Relaxed structures: Im-3m Na(110) on Pnnm NiSb2(010)

11 cells of Na(110) on 7 of NiSb2(010), with [1-15] along [201]; the film is strained by +1.5% and +0.8% in the plane and −0.9% along its normal. The learned potential PET-MAD placed the film on the substrate, for up to three pairs of terminations. DFT then relaxed up to 6 Å on each side of the interface, with the rest of the substrate held and the rest of the film rigid, and the same atoms of each slab alone.

The interface (Na44Ni28Sb56), relaxed in r2SCAN+rVV10:
128
Lattice="3.848 10.344 0 -11.5439 5.172 0 0 0 35.84" pbc="T T F"
Sb -7.698 3.718 6.941
Sb -3.85 3.718 6.941
Sb -0.002 3.718 6.941
Sb -7.698 8.89 6.941
Sb -3.85 8.89 6.941
Sb -0.002 8.89 6.941
Sb -7.698 14.062 6.941
Ni -1.926 2.536 8.047
Ni -9.622 7.708 8.047
Ni -5.774 7.708 8.047
Ni -1.926 7.708 8.047
Ni 1.922 7.708 8.047
Ni -5.774 12.88 8.047
Ni -1.926 12.88 8.047
Sb 0 0.966 8.573
Sb -7.696 6.138 8.573
Sb -3.848 6.138 8.573
Sb 0 6.138 8.573
Sb -7.696 11.31 8.573
Sb -3.848 11.31 8.573
Sb 0 11.31 8.573
Sb -5.773 3.743 10.17
Sb -1.925 3.743 10.17
Sb -9.621 8.915 10.17
Sb -5.773 8.915 10.17
Sb -1.925 8.915 10.17
Sb 1.923 8.915 10.17
Sb -5.773 14.087 10.17
Ni -0.001 0.005 11.015
Ni -7.697 5.177 11.015
Ni -3.849 5.177 11.015
Ni -0.001 5.177 11.015
Ni -7.697 10.349 11.015
Ni -3.849 10.349 11.015
Ni -0.001 10.349 11.015
Sb -1.924 1.45 11.889
Sb -9.62 6.622 11.889
Sb -5.772 6.622 11.889
Sb -1.924 6.622 11.889
Sb 1.924 6.622 11.889
Sb -5.772 11.793 11.889
Sb -1.924 11.793 11.889
Sb -7.687 4.059 13.275
Sb -3.839 4.06 13.272
Sb 0.01 4.056 13.27
Sb -7.686 9.231 13.276
Sb -3.838 9.235 13.276
Sb 0.009 9.228 13.269
Sb -7.686 14.397 13.271
Ni -5.771 2.613 14.145
Ni -1.923 2.611 14.14
Ni -9.616 7.781 14.145
Ni -5.769 7.785 14.146
Ni -1.922 7.783 14.142
Ni 1.926 7.78 14.144
Ni -5.769 12.954 14.148
Sb -0.004 1.174 14.995
Sb -7.695 6.346 15.009
Sb -3.85 6.349 14.999
Sb -0.004 6.345 14.998
Sb -7.698 11.518 15.011
Sb -3.848 11.521 15.012
Sb -0.004 11.521 14.992
Sb -5.765 3.676 16.513
Sb -1.921 3.671 16.506
Sb -9.621 8.846 16.511
Sb -5.769 8.849 16.516
Sb -1.915 8.842 16.51
Sb 1.922 8.853 16.499
Sb -5.769 14.029 16.507
Ni -0.009 0.024 17.165
Ni -7.692 5.191 17.183
Ni -3.838 5.19 17.164
Ni -0.006 5.182 17.162
Ni -7.702 10.364 17.186
Ni -3.834 10.356 17.18
Ni 0.002 10.363 17.153
Sb -1.944 1.141 18.377
Sb -9.637 6.296 18.375
Sb -5.751 6.264 18.406
Sb -1.92 6.287 18.398
Sb 1.889 6.298 18.385
Sb -5.76 11.427 18.403
Sb -1.899 11.427 18.424
Na -7.697 8.557 19.216
Na -3.847 8.566 19.237
Na -7.682 13.738 19.179
Na -3.846 13.695 19.2
Na -3.856 3.461 19.252
Na 0.024 3.479 19.289
Na 0.016 8.694 19.278
Na -7.695 11.17 20.936
Na -0.081 0.806 20.957
Na -7.665 5.929 20.958
Na -0.123 6.171 21.099
Na -3.781 11.099 21.161
Na -3.833 6.014 21.284
Na -0.058 11.337 21.291
Na -5.992 8.5 23.104
Na -1.9 8.664 23.129
Na 2.003 8.895 23.081
Na -5.893 13.158 23.063
Na -1.659 3.431 23.154
Na -5.987 3.661 23.19
Na -9.564 9.991 23.384
Na -9.636 6.379 23.597
Na -1.058 1.295 26.21
Na -3.856 3.646 26.21
Na -0.708 5.527 26.21
Na -6.655 5.997 26.21
Na 2.44 7.407 26.21
Na -3.507 7.878 26.21
Na -9.454 8.348 26.21
Na -0.358 9.758 26.21
Na -6.305 10.228 26.21
Na -3.157 12.109 26.21
Na -5.955 14.46 26.21
Na -0.883 3.415 29.14
Na -6.83 3.885 29.14
Na -3.681 5.766 29.14
Na -9.628 6.236 29.14
Na -0.533 7.646 29.14
Na -6.48 8.117 29.14
Na 2.615 9.527 29.14
Na -3.332 9.997 29.14
Na -9.278 10.468 29.14
Na -0.183 11.878 29.14
Na -6.13 12.348 29.14

The strained slab of Im-3m Na(110) alone (Na44), relaxed in r2SCAN+rVV10:
44
Lattice="3.848 10.344 0 -11.5439 5.172 0 0 0 22.4" pbc="T T F"
Na -1.017 1.303 6.836
Na -3.826 3.66 6.826
Na 2.469 7.414 6.83
Na -9.418 8.338 6.832
Na -0.313 9.762 6.84
Na -6.265 10.238 6.844
Na -3.129 12.123 6.846
Na -5.915 14.485 6.841
Na -0.689 5.537 6.862
Na -6.616 6.006 6.855
Na -3.47 7.882 6.859
Na -0.862 3.417 9.714
Na -6.806 3.893 9.72
Na -3.658 5.763 9.717
Na -9.606 6.241 9.706
Na -0.51 7.648 9.721
Na -6.45 8.119 9.719
Na 2.635 9.526 9.711
Na -3.305 10 9.72
Na -9.25 10.463 9.709
Na -0.163 11.886 9.705
Na -6.099 12.358 9.714
Na -1.036 1.301 12.644
Na -3.834 3.652 12.644
Na -0.686 5.533 12.644
Na -6.633 6.003 12.644
Na 2.463 7.414 12.644
Na -3.484 7.884 12.644
Na -9.431 8.354 12.644
Na -0.336 9.765 12.644
Na -6.283 10.235 12.644
Na -3.134 12.116 12.644
Na -5.933 14.466 12.644
Na -0.861 3.421 15.574
Na -6.807 3.891 15.574
Na -3.659 5.772 15.574
Na -9.606 6.242 15.574
Na -0.511 7.653 15.574
Na -6.457 8.123 15.574
Na 2.638 9.534 15.574
Na -3.309 10.004 15.574
Na -9.256 10.474 15.574
Na -0.161 11.884 15.574
Na -6.108 12.355 15.574
